Relaxed structures from a DFT study of the aqueous cleavage of the Zr-O bond of Zr(OH)3-OZr(OH)3 (a cluster model of ZrO2) by HO2⁻ (keeping its O-O bond); 3 further explicit waters

They can include metastable forms and fragments. Learned potentials proposed many of the starting structures.

The reactants' complex (13 H, 12 O and 2 Zr atoms, charge -1, singlet), relaxed in B3LYP-D4 in a continuum of water:
27
pbc="F F F"
O 0.214 -2.411 -2.364
Zr 1.063 -1.473 -0.742
O 1.984 -0.757 1.086
O -0.492 -2.165 0.437
O 0.736 0.413 -1.284
Zr -0.282 1.862 -0.423
O 1.519 1.782 1.028
O -1.929 1.748 -1.662
O -1.417 1.295 1.16
O -2.859 -0.752 -1.457
O -2.804 -0.974 -0.031
O 2.827 -2.397 -1.181
O 0.159 3.813 -0.666
O -0.065 -0.478 2.9
H -0.719 -2.291 -2.593
H 2.827 -1.101 1.412
H -0.434 -1.915 1.376
H 1.417 2.149 1.919
H -1.876 1.993 -2.598
H -2.075 0.617 0.902
H -1.928 -1.461 0.093
H 3.635 -2.235 -0.675
H -2.522 0.19 -1.551
H -0.56 0.188 2.371
H 1.015 4.153 -0.964
H 1.805 0.809 1.135
H 0.761 -0.603 2.372

The products' complex (13 H, 12 O and 2 Zr atoms, charge -1, singlet), relaxed in B3LYP-D4 in a continuum of water:
27
pbc="F F F"
O -2.694 -1.879 1.366
Zr -0.654 -1.792 1.362
O -0.875 -0.869 -0.743
O -0.482 -2.516 3.249
O 1.279 -0.967 1.32
Zr 0.76 2.448 -0.757
O 1.184 1.738 -2.649
O 2.006 1.409 0.363
O 1.29 4.386 -0.765
O -1.201 1.779 -0.972
O -0.993 2.375 0.378
O -0.217 -3.493 0.369
O 1.322 -0.954 -2.326
O -1.045 0.384 2.028
H -3.368 -1.19 1.311
H -1.091 0.105 -0.801
H 0.347 -2.54 3.746
H 0.535 1.833 -3.361
H 1.758 0.512 0.735
H 0.781 5.112 -1.152
H 1.962 -1.591 1.033
H -0.158 -3.605 -0.59
H -0.08 -0.98 -1.33
H 1.188 -1.38 -3.185
H 1.331 0.024 -2.515
H -1.877 0.486 2.514
H -1.009 1.166 1.376

An intermediate (13 H, 12 O and 2 Zr atoms, charge -1, singlet), relaxed in B3LYP-D4 in a continuum of water:
27
pbc="F F F"
O 1.901 2.906 0.689
Zr 1.574 0.914 0.665
O 1.137 -1.385 0.675
O 3.136 0.363 1.826
O -0.288 0.936 -0.479
Zr -2.215 -0.134 -0.468
O -2.733 1.053 -2.022
O -0.923 -1.758 -0.854
O -3.794 -1.365 -0.65
O -2.812 0.836 1.271
O -1.904 -0.229 1.744
O 2.468 0.568 -1.175
O 0.986 -1.104 -2.795
O 0.191 0.941 2.308
H 1.533 3.528 1.332
H 0.332 -1.621 0.104
H 3.396 -0.523 2.112
H -2.27 1.859 -2.291
H -1.303 -2.648 -0.861
H -3.96 -2.263 -0.965
H -0.157 1.426 -1.306
H 3.407 0.339 -1.222
H 0.968 -1.763 1.551
H 0.275 -1.38 -2.174
H 1.546 -0.5 -2.249
H 0.514 0.716 3.192
H -1.006 0.287 2.043

An intermediate (13 H, 12 O and 2 Zr atoms, charge -1, singlet), relaxed in B3LYP-D4 in a continuum of water:
27
pbc="F F F"
O -1.078 0.673 3.426
Zr -0.52 -0.406 1.827
O 1.325 0.936 1.834
O 0.385 -1.915 2.789
O 0.425 -0.873 -0.056
Zr 1.12 0.136 -1.916
O 2.377 1.043 -0.464
O 2.264 0.939 -3.394
O 1.312 -1.764 -2.655
O -0.821 0.426 -2.607
O -0.408 1.565 -1.738
O -2.248 -1.391 1.351
O -2.767 -1.133 -1.398
O -1.442 1.279 0.578
H -0.926 1.578 3.727
H 1.797 1.05 0.92
H 0.845 -2.684 2.427
H 0.303 -1.816 -0.247
H 2.878 1.681 -3.323
H 0.643 -2.461 -2.61
H -2.051 -0.565 -1.771
H -2.362 -2.327 1.57
H 1.248 1.813 2.238
H -2.565 -1.209 -0.438
H 2.85 1.854 -0.695
H -1.516 2.152 0.991
H -1.067 1.419 -0.366

An intermediate (13 H, 12 O and 2 Zr atoms, charge -1, singlet), relaxed in B3LYP-D4 in a continuum of water:
27
pbc="F F F"
O -2.208 -0.427 0.091
Zr -1.108 -0.078 1.793
O -2.152 -1.287 2.954
O 0.686 -1.034 2.219
O 0.149 1.049 0.427
Zr 1.348 0.513 -1.353
O 2.468 -0.278 -2.851
O -0.052 -1.018 -1.595
O 0.419 2.026 -2.359
O 1.573 -2.569 -0.366
O 2.108 -1.316 0.116
O -1.471 1.657 2.748
O 2.91 1.439 -0.436
O -2.331 1.675 -1.768
H -2.961 -1.034 0.121
H -2.516 -1.982 3.511
H 0.674 -1.805 2.805
H 2.183 -0.942 -3.493
H -0.889 -0.919 -1.091
H 0.553 2.165 -3.307
H 1.605 -1.199 1.006
H -1.942 1.683 3.594
H 0.802 -2.204 -0.916
H 0.517 1.845 0.841
H 3.334 1.28 0.418
H -2.315 0.941 -1.113
H -1.384 1.819 -1.994

An intermediate (13 H, 12 O and 2 Zr atoms, charge -1, singlet), relaxed in B3LYP-D4 in a continuum of water:
27
pbc="F F F"
O 1.391 2.722 1.155
Zr 1.271 0.705 0.968
O 1.409 -1.564 0.457
O 3.053 0.297 1.891
O -0.245 0.535 -0.339
Zr -2.03 -0.47 -0.463
O -2.65 0.671 -2.037
O -0.761 -2.139 -0.778
O -3.585 -1.823 -0.679
O -2.848 0.391 1.266
O -2.112 -0.759 1.827
O 2.614 0.832 -0.949
O 0.688 1.256 -2.744
O 0.063 0.308 2.607
H 0.769 3.347 0.759
H 0.564 -1.905 -0.007
H 3.702 -0.411 1.791
H -3.476 0.484 -2.507
H -1.148 -3.022 -0.705
H -3.571 -2.765 -0.888
H 0.193 1.022 -1.908
H 3.384 1.42 -0.916
H 1.65 -2.201 1.145
H 2.079 1.089 -1.748
H 0.459 2.179 -2.926
H 0.4 0.14 3.497
H -1.263 -0.336 2.231

An intermediate (13 H, 12 O and 2 Zr atoms, charge -1, singlet), relaxed in B3LYP-D4 in a continuum of water:
27
pbc="F F F"
O 1.54 2.15 -0.678
Zr 1.811 0.184 -0.124
O 1.603 -1.95 0.788
O 3.299 0.414 1.267
O 0.067 -0.396 -0.935
Zr -1.753 -0.886 -0.327
O -2.376 0.637 -2.075
O -0.899 -2.62 0.557
O -3.118 -2.081 -1.302
O -2.522 0.756 0.682
O -1.949 -0.214 1.645
O 3.022 -0.455 -1.621
O -1.146 2.724 -0.78
O 0.521 0.704 1.802
H 2.089 2.867 -0.329
H 1.934 -2.105 1.685
H 3.358 0.278 2.221
H -2.051 0.386 -2.954
H -1.271 -2.951 1.387
H -3.709 -1.713 -1.975
H -1.51 2.178 -0.048
H 3.985 -0.512 -1.554
H 0.636 -2.275 0.762
H -0.169 2.553 -0.751
H -1.911 1.482 -1.842
H 0.94 0.488 2.648
H -0.423 0.356 1.851

An intermediate (13 H, 12 O and 2 Zr atoms, charge -1, singlet), relaxed in B3LYP-D4 in a continuum of water:
27
pbc="F F F"
O 0.714 -2.385 -1.826
Zr 1.254 -1.55 -0.046
O 1.76 -0.77 2.079
O -0.4 -2.211 1.02
O 0.975 0.302 -0.502
Zr -0.275 1.816 0.13
O 0.723 1.547 1.992
O -1.713 1.22 -1.279
O -1.636 3.035 1.051
O -2.898 -0.165 0.529
O -1.69 0.058 1.291
O 3.138 -2.311 0.027
O 0.743 3.284 -0.821
O -0.96 -0.746 -3.208
H 0.779 -3.309 -2.107
H 2.703 -0.705 2.292
H -0.997 -2.833 0.579
H 0.314 1.891 2.799
H -1.425 0.585 -1.969
H -2.197 2.99 1.835
H -1.225 -0.843 1.238
H 3.87 -1.92 0.524
H -2.635 0.328 -0.32
H -0.338 -1.369 -2.746
H 0.471 4.213 -0.802
H 1.372 0.186 2.144
H -0.427 -0.337 -3.905
